Relaxed structures from a DFT study of NH2 adsorbed on bare bixbyite Y2O3(111)

They can include metastable forms and reference structures, such as a clean host or a free molecule. Learned potentials proposed many of the starting structures, and made any amorphous part.

A slab (H2NO72Y48, net moment 1 μB), relaxed in r2SCAN+rVV10 with the first 40 atoms held:
123
Lattice="14.9658 0 0 -7.4829 12.9608 0 0 0 25" pbc="T T F"
O -0.028 6.558 5
O -1.793 9.699 5
O 1.81 9.658 5.001
O 3.585 6.307 5.317
O -3.818 6.697 5.316
O 0.222 12.912 5.317
O 9.199 3.11 5.449
O 7.665 6.412 5.45
O 10.955 0.029 5.457
O 5.573 3.434 5.451
O 2.027 3.454 5.459
O 9.457 9.473 5.458
Y 7.277 2.026 5.811
Y 9.565 5.29 5.811
Y 5.596 5.64 5.811
Y -0.003 8.639 5.75
Y -1.866 5.791 5.893
Y 3.393 8.45 5.894
Y -1.538 11.675 5.894
Y 11.103 2.109 6.04
Y 3.754 2.286 6.041
Y 1.62 5.535 6.039
Y 7.582 8.562 6.041
Y -3.504 8.785 6.039
Y 1.873 11.597 6.039
Y 0.318 2.337 6.259
Y -5.621 11.512 6.259
Y 5.294 12.068 6.259
O 1.976 0.774 6.368
O 13.301 1.325 6.368
O 7.161 10.857 6.368
O 5.379 0.816 6.641
O 11.563 4.25 6.64
O 5.496 7.889 6.642
O -0.355 4.382 6.806
O 3.86 10.463 6.805
O -3.515 11.072 6.805
O -1.696 7.598 7.076
O 1.743 7.694 7.076
O -0.058 10.624 7.076
O 7.526 2.311 7.961
O 5.666 5.284 7.975
O 9.213 5.419 7.969
O 11.012 1.903 8.207
O 3.624 2.483 8.214
O 7.817 8.577 8.211
O 2.043 12.133 8.339
O 1.993 5.122 8.369
O -4.05 8.658 8.357
O -5.804 11.653 8.438
O 5.514 12.149 8.438
O 0.267 2.093 8.452
Y 2.143 0.883 8.822
Y 5.601 1.323 8.834
Y 11.016 4.165 8.808
Y 5.845 7.452 8.8
Y 7.178 10.67 8.816
Y 13.11 1.377 8.882
Y -0.012 4.307 9.03
Y 7.474 4.334 8.999
Y -3.738 10.803 9.016
Y 3.729 10.819 9.017
Y 9.086 1.195 9.164
Y 3.946 4.472 9.221
Y 1.822 7.232 9.203
Y 9.386 7.303 9.219
Y -2.138 7.769 9.198
Y 0.301 10.947 9.213
O -0.299 6.52 9.601
O 2.002 9.445 9.606
O -1.696 9.95 9.581
O 12.942 3.46 9.734
O 5.452 9.463 9.675
O -3.449 12.949 9.682
O 7.171 0.058 9.828
O 11.342 6.156 9.822
O 3.961 6.741 9.819
O 9.27 3.419 10.012
O 5.755 3.245 10.05
O 7.403 6.371 10.05
O 1.696 1.068 10.956
O 7.527 11.001 10.954
O 13.149 0.847 11.063
O 9.496 0.874 11.242
O 0.341 4.256 11.24
O -3.967 10.547 11.235
O 3.654 11.142 11.241
O 3.398 4.389 11.389
O 9.581 7.846 11.386
O 0.308 10.685 11.596
O 1.66 7.319 11.683
O -1.981 7.868 11.67
Y -0.326 6.302 11.78
Y 2.188 9.548 11.788
Y -1.847 10.102 11.767
Y 5.602 9.958 11.908
Y -1.663 3.088 12.038
Y 11.21 6.375 11.992
Y 3.854 6.518 11.988
Y -3.924 12.829 11.994
Y 1.876 2.876 12.147
Y 9.026 9.946 12.126
Y 7.554 0.021 12.15
Y 0.07 0.06 12.219
Y 9.34 3.05 12.176
Y 5.428 3.335 12.219
Y 7.679 6.628 12.213
Y 11.27 0.189 12.307
O 7.324 2.234 12.583
O -2.042 5.18 12.582
O 9.379 5.245 12.577
O 5.769 5.527 12.575
O 4.035 8.602 12.553
O -1.926 12.142 12.563
O 3.818 1.956 12.721
O 7.252 8.716 12.702
O 11.325 2.362 12.751
O 0.034 2.086 13.039
O -5.685 11.927 13.02
O 5.674 11.98 13.045
N 1.901 12.501 13.768
H 1.87 11.643 14.316
H 9.369 0.251 14.503

A slab (H2NO72Y48, net moment 1 μB), relaxed in r2SCAN+rVV10 with the first 40 atoms held:
123
Lattice="14.9658 0 0 -7.4829 12.9608 0 0 0 25" pbc="T T F"
O -0.028 6.558 5
O -1.793 9.699 5
O 1.81 9.658 5.001
O 3.585 6.307 5.317
O -3.818 6.697 5.316
O 0.222 12.912 5.317
O 9.199 3.11 5.449
O 7.665 6.412 5.45
O 10.955 0.029 5.457
O 5.573 3.434 5.451
O 2.027 3.454 5.459
O 9.457 9.473 5.458
Y 7.277 2.026 5.811
Y 9.565 5.29 5.811
Y 5.596 5.64 5.811
Y -0.003 8.639 5.75
Y -1.866 5.791 5.893
Y 3.393 8.45 5.894
Y -1.538 11.675 5.894
Y 11.103 2.109 6.04
Y 3.754 2.286 6.041
Y 1.62 5.535 6.039
Y 7.582 8.562 6.041
Y -3.504 8.785 6.039
Y 1.873 11.597 6.039
Y 0.318 2.337 6.259
Y -5.621 11.512 6.259
Y 5.294 12.068 6.259
O 1.976 0.774 6.368
O 13.301 1.325 6.368
O 7.161 10.857 6.368
O 5.379 0.816 6.641
O 11.563 4.25 6.64
O 5.496 7.889 6.642
O -0.355 4.382 6.806
O 3.86 10.463 6.805
O -3.515 11.072 6.805
O -1.696 7.598 7.076
O 1.743 7.694 7.076
O -0.058 10.624 7.076
O 7.544 2.292 7.971
O 5.671 5.275 7.976
O 9.211 5.4 7.976
O 11.007 1.895 8.214
O 3.619 2.493 8.212
O 7.827 8.567 8.206
O 2.033 12.139 8.348
O 1.988 5.143 8.379
O -4.053 8.654 8.357
O -5.8 11.656 8.434
O 5.522 12.148 8.431
O 0.27 2.1 8.452
Y 2.138 0.885 8.82
Y 5.581 1.345 8.816
Y 11.015 4.153 8.811
Y 5.852 7.443 8.798
Y 7.182 10.667 8.805
Y 13.118 1.372 8.882
Y -0.008 4.324 9.032
Y 7.476 4.322 9.009
Y -3.739 10.801 9.012
Y 3.728 10.79 9.006
Y 9.099 1.184 9.197
Y 3.933 4.493 9.225
Y 1.821 7.283 9.233
Y 9.387 7.294 9.221
Y -2.141 7.761 9.199
Y 0.306 10.925 9.214
O -0.293 6.537 9.616
O 5.474 9.448 9.65
O 1.99 9.482 9.645
O -1.704 9.94 9.578
O 12.943 3.459 9.732
O -3.447 12.954 9.68
O 7.14 0.078 9.828
O 11.34 6.144 9.82
O 3.956 6.756 9.82
O 9.275 3.379 10.04
O 5.747 3.251 10.053
O 7.409 6.358 10.053
O 7.546 10.996 10.942
O 1.691 1.067 10.954
O 13.154 0.845 11.06
O 0.337 4.263 11.244
O -3.974 10.547 11.226
O 3.759 11.164 11.166
O 9.449 0.787 11.338
O 3.389 4.405 11.394
O 9.587 7.831 11.388
O 0.255 10.746 11.562
O 1.649 7.367 11.735
O -1.995 7.861 11.674
Y -0.315 6.317 11.796
Y -1.864 10.084 11.764
Y 2.219 9.71 11.93
Y 5.632 9.949 11.878
Y 7.417 0.04 12.017
Y -1.668 3.086 12.035
Y 11.208 6.356 11.993
Y 3.822 6.562 11.995
Y -3.952 12.831 11.99
Y 1.867 2.883 12.144
Y 9.033 9.937 12.126
Y 0.067 0.056 12.218
Y 9.332 3.023 12.208
Y 5.399 3.364 12.218
Y 7.675 6.616 12.217
Y 11.314 0.133 12.305
O 4.058 8.635 12.544
O 7.288 2.222 12.576
O -2.041 5.175 12.589
O 9.373 5.219 12.582
O 5.751 5.547 12.58
O -1.97 12.128 12.586
O 3.81 1.958 12.713
O 11.321 2.325 12.747
O 7.27 8.705 12.7
O 0.03 2.084 13.035
O -5.691 11.921 13.023
O 5.701 11.948 13.057
N 2.451 11.514 13.679
H 3.192 11.148 14.282
H 1.731 11.751 14.362

A slab (H2NO72Y48, net moment 1 μB), relaxed in r2SCAN+rVV10 with the first 40 atoms held:
123
Lattice="14.9658 0 0 -7.4829 12.9608 0 0 0 25" pbc="T T F"
O -0.028 6.558 5
O -1.793 9.699 5
O 1.81 9.658 5.001
O 3.585 6.307 5.317
O -3.818 6.697 5.316
O 0.222 12.912 5.317
O 9.199 3.11 5.449
O 7.665 6.412 5.45
O 10.955 0.029 5.457
O 5.573 3.434 5.451
O 2.027 3.454 5.459
O 9.457 9.473 5.458
Y 7.277 2.026 5.811
Y 9.565 5.29 5.811
Y 5.596 5.64 5.811
Y -0.003 8.639 5.75
Y -1.866 5.791 5.893
Y 3.393 8.45 5.894
Y -1.538 11.675 5.894
Y 11.103 2.109 6.04
Y 3.754 2.286 6.041
Y 1.62 5.535 6.039
Y 7.582 8.562 6.041
Y -3.504 8.785 6.039
Y 1.873 11.597 6.039
Y 0.318 2.337 6.259
Y -5.621 11.512 6.259
Y 5.294 12.068 6.259
O 1.976 0.774 6.368
O 13.301 1.325 6.368
O 7.161 10.857 6.368
O 5.379 0.816 6.641
O 11.563 4.25 6.64
O 5.496 7.889 6.642
O -0.355 4.382 6.806
O 3.86 10.463 6.805
O -3.515 11.072 6.805
O -1.696 7.598 7.076
O 1.743 7.694 7.076
O -0.058 10.624 7.076
O 7.559 2.281 7.97
O 5.681 5.274 7.975
O 9.22 5.416 7.974
O 10.991 1.901 8.208
O 3.636 2.472 8.211
O 7.809 8.57 8.22
O 0.282 2.103 8.438
O 2.008 5.116 8.357
O -4.033 8.659 8.369
O 2.031 12.148 8.352
O 5.508 12.155 8.436
O -5.803 11.664 8.452
Y 5.586 1.339 8.801
Y 13.13 1.411 8.823
Y 11.016 4.17 8.806
Y 5.818 7.442 8.841
Y 7.169 10.663 8.835
Y 2.126 0.906 8.869
Y -0.019 4.336 9.006
Y 7.499 4.331 8.989
Y -3.74 10.792 9.01
Y 3.737 10.807 9.01
Y 9.113 1.189 9.22
Y 3.957 4.466 9.204
Y 1.823 7.229 9.218
Y 9.391 7.311 9.225
Y -2.098 7.741 9.228
Y 0.306 10.936 9.192
O -0.287 6.496 9.637
O 1.975 9.478 9.561
O -1.683 9.946 9.617
O 12.935 3.497 9.665
O 5.435 9.458 9.685
O -3.448 12.952 9.684
O 7.14 0.072 9.823
O 11.342 6.164 9.827
O 3.939 6.659 9.894
O 5.81 3.239 10.043
O 9.286 3.371 10.051
O 7.41 6.354 10.052
O 13.212 0.931 10.954
O 1.743 1.147 11.036
O 7.531 10.978 10.963
O 0.314 4.186 11.182
O -3.976 10.562 11.242
O 3.632 11.129 11.232
O 9.466 0.749 11.388
O 3.474 4.185 11.368
O 9.579 7.847 11.391
O 1.635 7.425 11.513
O -1.95 7.873 11.732
O 0.307 10.768 11.683
Y 2.176 9.54 11.751
Y -1.861 10.087 11.791
Y -0.215 6.22 11.915
Y -4.013 12.796 11.944
Y 7.39 0.08 11.989
Y -1.671 3.093 11.971
Y 11.234 6.379 11.998
Y 5.585 9.97 12.003
Y 11.566 0.171 12.143
Y 3.66 6.439 12.144
Y 9.005 9.928 12.147
Y 9.386 3.015 12.22
Y 5.524 3.436 12.193
Y 7.674 6.631 12.215
Y 14.953 0.015 12.282
Y 1.743 3.011 12.282
O -2.046 5.162 12.55
O 7.327 2.237 12.615
O 9.382 5.222 12.575
O 5.736 5.557 12.579
O 3.973 8.553 12.582
O -2.004 12.181 12.576
O 11.366 2.311 12.727
O 7.259 8.699 12.737
O 3.856 2.039 12.77
O -5.695 11.922 13.027
O 5.673 11.926 13.031
O -0.045 2.083 13.069
N 1.677 5.531 13.556
H 1.693 6.436 14.037
H 1.572 4.911 14.365

A slab (H2NO72Y48, net moment 1 μB), relaxed in r2SCAN+rVV10 with the first 40 atoms held:
123
Lattice="14.9658 0 0 -7.4829 12.9608 0 0 0 25" pbc="T T F"
O -0.028 6.558 5
O -1.793 9.699 5
O 1.81 9.658 5.001
O 3.585 6.307 5.317
O -3.818 6.697 5.316
O 0.222 12.912 5.317
O 9.199 3.11 5.449
O 7.665 6.412 5.45
O 10.955 0.029 5.457
O 5.573 3.434 5.451
O 2.027 3.454 5.459
O 9.457 9.473 5.458
Y 7.277 2.026 5.811
Y 9.565 5.29 5.811
Y 5.596 5.64 5.811
Y -0.003 8.639 5.75
Y -1.866 5.791 5.893
Y 3.393 8.45 5.894
Y -1.538 11.675 5.894
Y 11.103 2.109 6.04
Y 3.754 2.286 6.041
Y 1.62 5.535 6.039
Y 7.582 8.562 6.041
Y -3.504 8.785 6.039
Y 1.873 11.597 6.039
Y 0.318 2.337 6.259
Y -5.621 11.512 6.259
Y 5.294 12.068 6.259
O 1.976 0.774 6.368
O 13.301 1.325 6.368
O 7.161 10.857 6.368
O 5.379 0.816 6.641
O 11.563 4.25 6.64
O 5.496 7.889 6.642
O -0.355 4.382 6.806
O 3.86 10.463 6.805
O -3.515 11.072 6.805
O -1.696 7.598 7.076
O 1.743 7.694 7.076
O -0.058 10.624 7.076
O 7.55 2.264 7.974
O 5.66 5.269 7.969
O 9.194 5.362 7.961
O 10.996 1.897 8.214
O 3.623 2.482 8.211
O 7.806 8.585 8.207
O -4.053 8.663 8.339
O 0.286 2.108 8.439
O 2.003 5.125 8.357
O -5.802 11.662 8.438
O 2.043 12.126 8.369
O 5.53 12.146 8.452
Y 2.13 0.882 8.815
Y 5.583 1.336 8.8
Y 13.123 1.415 8.822
Y 11.013 4.189 8.833
Y 5.844 7.458 8.808
Y 7.212 10.666 8.883
Y -0.01 4.322 9.016
Y 7.469 4.306 8.999
Y -3.758 10.78 9.017
Y 3.752 10.797 9.029
Y 9.113 1.181 9.221
Y 3.942 4.477 9.219
Y 1.817 7.225 9.199
Y 9.381 7.271 9.163
Y -2.155 7.747 9.213
Y 0.302 10.923 9.204
O -0.293 6.517 9.581
O 1.979 9.441 9.601
O -1.706 9.972 9.607
O -2.014 3.5 9.682
O 5.491 9.479 9.733
O -3.445 12.95 9.675
O 7.141 0.06 9.819
O 11.324 6.181 9.827
O 3.957 6.744 9.822
O 5.74 3.225 10.05
O 7.363 6.318 10.012
O 9.271 3.361 10.05
O 13.185 0.935 10.956
O 1.669 1.017 10.953
O 7.651 10.966 11.062
O 0.326 4.251 11.235
O 9.454 7.786 11.241
O -4.002 10.555 11.242
O 3.62 11.128 11.24
O 9.458 0.748 11.389
O 3.374 4.374 11.386
O -1.932 7.885 11.598
O 1.653 7.311 11.669
O 0.307 10.739 11.683
Y -0.349 6.31 11.767
Y 2.181 9.528 11.78
Y -1.887 10.081 11.789
Y -3.949 12.834 11.907
Y 7.387 0.079 11.988
Y -1.673 3.148 11.995
Y 3.833 6.521 11.992
Y 5.633 9.976 12.037
Y 11.529 0.187 12.148
Y 1.832 2.843 12.125
Y 14.87 0.031 12.218
Y 9.357 3.032 12.219
Y 5.38 3.336 12.213
Y 11.164 6.53 12.151
Y 7.647 6.563 12.176
Y 9.159 9.663 12.306
O 7.288 2.232 12.575
O -2.076 5.222 12.563
O 9.363 5.224 12.582
O 5.727 5.499 12.577
O 4.011 8.602 12.582
O -1.992 12.154 12.554
O 3.784 1.922 12.702
O 11.356 2.329 12.721
O 7.25 8.626 12.75
O -0.01 2.074 13.02
O -5.738 11.885 13.046
O 5.651 11.947 13.039
N -4.311 8.347 13.772
H -3.555 8.751 14.323
H 10.047 7.971 14.502
